Relaxed structures: Pnma BaCO3(101) on I4/mmm Sr2TiO4(001)

1 cell of BaCO3(101) on 4 of Sr2TiO4(001), with [010] along [1-10]; the film is strained by +3.1% and +0.7% in the plane and −0.4% along its normal. The learned potential PET-MAD placed the film on the substrate, for up to three pairs of terminations. DFT then relaxed up to 6 Å on each side of the interface, with the rest of the substrate held and the rest of the film rigid, and the same atoms of each slab alone.

The interface (16 Ba, 16 C, 96 O, 24 Sr and 12 Ti atoms), relaxed in r2SCAN+rVV10:
164
Lattice="3.8813 3.8813 0 -7.7626 7.7626 0 0 0 51.2" pbc="T T F"
O -0.007 3.88 6.751
O 3.875 3.88 6.751
O -3.888 7.762 6.751
O -0.007 7.762 6.751
Sr -1.936 1.946 6.917
Sr 1.946 1.946 6.917
Sr -5.817 5.828 6.917
Sr -1.936 5.828 6.917
Ti 0.002 0.004 8.691
O -0.003 1.942 8.703
Ti -3.879 3.885 8.691
O -1.944 3.882 8.704
Ti 0.002 3.885 8.691
O 1.937 3.882 8.704
O -3.884 5.823 8.703
O -0.003 5.823 8.703
O -5.825 7.764 8.704
Ti -3.879 7.767 8.691
O -1.944 7.764 8.704
O -3.884 9.704 8.703
Sr -1.939 1.944 10.549
Sr 1.942 1.944 10.549
Sr -5.82 5.825 10.549
Sr -1.939 5.825 10.549
O -0.005 3.882 10.704
O 3.876 3.882 10.704
O -3.886 7.763 10.704
O -0.005 7.763 10.704
O -1.941 1.941 13.017
O 1.941 1.941 13.017
O -5.822 5.822 13.017
O -1.941 5.822 13.017
Sr 0 0 13.176
Sr -3.881 3.881 13.176
Sr 0 3.881 13.176
Sr -3.881 7.763 13.176
Ti -1.941 1.941 15.007
O 0 1.941 15.007
Ti 1.941 1.941 15.007
O -1.941 3.881 15.007
O 1.941 3.881 15.007
Ti -5.822 5.822 15.007
O -3.881 5.822 15.007
Ti -1.941 5.822 15.007
O 0 5.822 15.007
O -5.822 7.763 15.007
O -1.941 7.763 15.007
O -3.881 9.703 15.007
Sr 0 0 16.837
Sr -3.881 3.881 16.837
Sr 0 3.881 16.837
Sr -3.881 7.763 16.837
O -1.941 1.941 16.996
O 1.941 1.941 16.996
O -5.822 5.822 16.996
O -1.941 5.822 16.996
O -0.056 0.06 19.297
O -3.869 3.869 19.326
O 0 3.89 19.319
O -3.832 7.718 19.255
Sr -5.815 5.815 19.444
Sr 1.901 1.973 19.456
Sr -1.92 5.803 19.463
Sr 1.947 5.805 19.482
Ti 0.014 7.748 21.25
O -5.832 7.767 21.214
O -3.882 9.719 21.189
O -1.963 3.894 21.326
O -3.88 5.804 21.315
Ti -3.885 7.767 21.263
O -1.913 7.756 21.299
Ti -3.88 11.629 21.261
O -0.009 1.929 21.355
Ti -0.008 3.867 21.394
O 1.945 3.877 21.373
O 0.004 5.844 21.352
Sr -1.962 5.848 23.13
O -3.891 7.854 23.104
Sr -1.882 9.642 23.084
Sr -5.805 9.657 23.113
O -0.082 3.917 23.244
Sr 1.904 5.804 23.227
O -7.661 7.66 23.294
O -3.896 3.917 23.491
O -4.634 6.827 25.531
C -4.239 8.051 25.579
O -5.16 8.991 25.601
O 1.693 4.924 25.732
O -3.013 8.406 25.72
Ba -3.558 11.274 25.777
O -0.324 2.197 26.141
Ba -4.15 4.267 26.241
C -1.566 1.975 26.39
O -1.729 5.823 27.035
O -2.193 2.652 27.289
C -2.376 6.475 27.937
Ba 0.199 4.074 27.963
O -3.534 6.066 28.335
O -6.767 7.22 28.355
O -1.889 7.567 28.432
C 0.145 0.268 28.894
Ba -4.45 8.668 28.895
O 2.792 3.781 29.017
O 0.539 1.424 29.308
O -1.494 4.159 30.141
O 0.104 5.733 30.211
Ba -4.263 4.624 30.523
C -1.051 5.289 30.584
O -3.071 9.614 30.978
O -5.271 7.22 31.108
Ba -1.274 1.595 31.405
O -1.765 5.973 31.407
C -6.451 6.815 31.471
O 0.938 3.276 32.182
O -7.119 7.463 32.363
C 0.27 3.924 33.072
O -4.415 4.775 33.134
Ba -4.904 9.134 33.145
O -0.91 3.517 33.439
O 0.768 5.007 33.566
C -5.13 5.453 33.961
Ba -1.917 6.115 34.02
O -2.42 8.908 34.321
O -4.641 6.542 34.458
O 1.029 1.628 35.201
O 2.691 3.143 35.332
Ba -1.695 2.055 35.631
C 1.518 2.72 35.692
O -0.503 7.046 36.086
O -2.702 4.652 36.215
O 0.804 3.404 36.514
Ba -6.469 6.79 36.513
C -3.883 4.247 36.579
O -4.256 8.47 37.289
O -4.551 4.895 37.471
O -1.847 2.207 38.242
C -4.924 9.118 38.18
Ba -2.336 6.566 38.253
O -6.104 8.711 38.547
O -4.426 10.201 38.674
C -2.561 2.885 39.069
Ba 0.651 3.546 39.128
O 0.148 6.339 39.429
O -2.073 3.974 39.566
O -4.083 6.724 40.403
O -2.482 8.284 40.452
Ba -6.835 7.182 40.748
C -3.661 7.883 40.78
O -0.098 2.015 41.303
O 2.181 4.343 41.269
O -4.445 8.665 41.447
C -1.271 1.612 41.677
Ba -3.861 4.199 41.764
O -1.977 2.324 42.474
O -1.462 5.689 42.808
Ba 0.38 3.844 43.285
C -2.301 6.531 43.345
O -6.771 7.13 43.505
O -3.513 6.169 43.567
O -1.926 7.729 43.606
Ba -4.439 8.675 44.03
C 0.16 0.198 44.079
O 2.852 3.669 44.341
O 0.573 1.378 44.367

The strained slab of Pnma BaCO3(101) alone (16 Ba, 16 C and 48 O atoms), relaxed in r2SCAN+rVV10:
80
Lattice="3.8813 3.8813 0 -7.7626 7.7626 0 0 0 33.6" pbc="T T F"
O -4.16 6.763 7.277
O -2.561 8.356 7.285
Ba -6.924 7.239 7.572
C -3.748 7.947 7.553
O 2.206 4.304 8.016
O -0.082 1.979 8.062
O -4.583 8.783 8.119
C -1.292 1.616 8.3
Ba -3.968 4.293 8.337
O -2.118 2.447 8.872
O -1.615 5.825 9.149
Ba 0.266 3.945 9.876
C -2.324 6.535 9.947
O -6.915 7.24 10.16
O -3.489 6.121 10.331
O -1.903 7.694 10.342
C 0.064 0.259 10.832
Ba -4.525 8.724 10.868
O 0.487 1.417 11.211
O 2.766 3.739 11.159
O -1.485 4.14 12.111
O 0.1 5.729 12.15
Ba -4.256 4.61 12.487
C -1.043 5.274 12.548
O -3.064 9.6 12.942
O -5.263 7.206 13.072
Ba -1.267 1.581 13.369
O -1.757 5.958 13.371
C -6.443 6.801 13.435
O 0.945 3.261 14.146
O -7.111 7.449 14.327
C 0.278 3.91 15.036
O -4.408 4.761 15.098
Ba -4.897 9.12 15.109
O -0.902 3.503 15.403
O 0.776 4.993 15.53
C -5.122 5.439 15.925
Ba -1.91 6.101 15.984
O -2.413 8.893 16.285
O -4.634 6.528 16.422
O 1.036 1.614 17.165
O 2.699 3.129 17.296
Ba -1.688 2.041 17.595
C 1.525 2.706 17.656
O -0.495 7.032 18.05
O -2.695 4.637 18.18
O 0.811 3.39 18.478
C -3.875 4.232 18.543
Ba -6.461 6.776 18.477
O -4.249 8.456 19.253
O -4.543 4.88 19.435
C -4.917 9.104 20.144
O -1.839 2.193 20.206
Ba -2.329 6.552 20.217
O -6.096 8.697 20.511
O -4.419 10.187 20.638
C -2.554 2.871 21.033
Ba 0.659 3.532 21.092
O 0.156 6.325 21.393
O -2.065 3.959 21.53
O -4.076 6.71 22.367
O -2.475 8.27 22.416
Ba -6.828 7.168 22.712
C -3.653 7.868 22.744
O 2.188 4.329 23.233
O -0.09 2.001 23.267
O -4.438 8.65 23.411
C -1.263 1.598 23.641
Ba -3.854 4.184 23.728
O -1.969 2.31 24.438
O -1.454 5.675 24.772
Ba 0.387 3.829 25.249
C -2.293 6.517 25.309
O -3.505 6.155 25.531
O -6.763 7.116 25.469
O -1.918 7.715 25.57
C 0.167 0.183 26.043
Ba -4.431 8.66 25.994
O 0.581 1.364 26.331
O 2.86 3.655 26.305
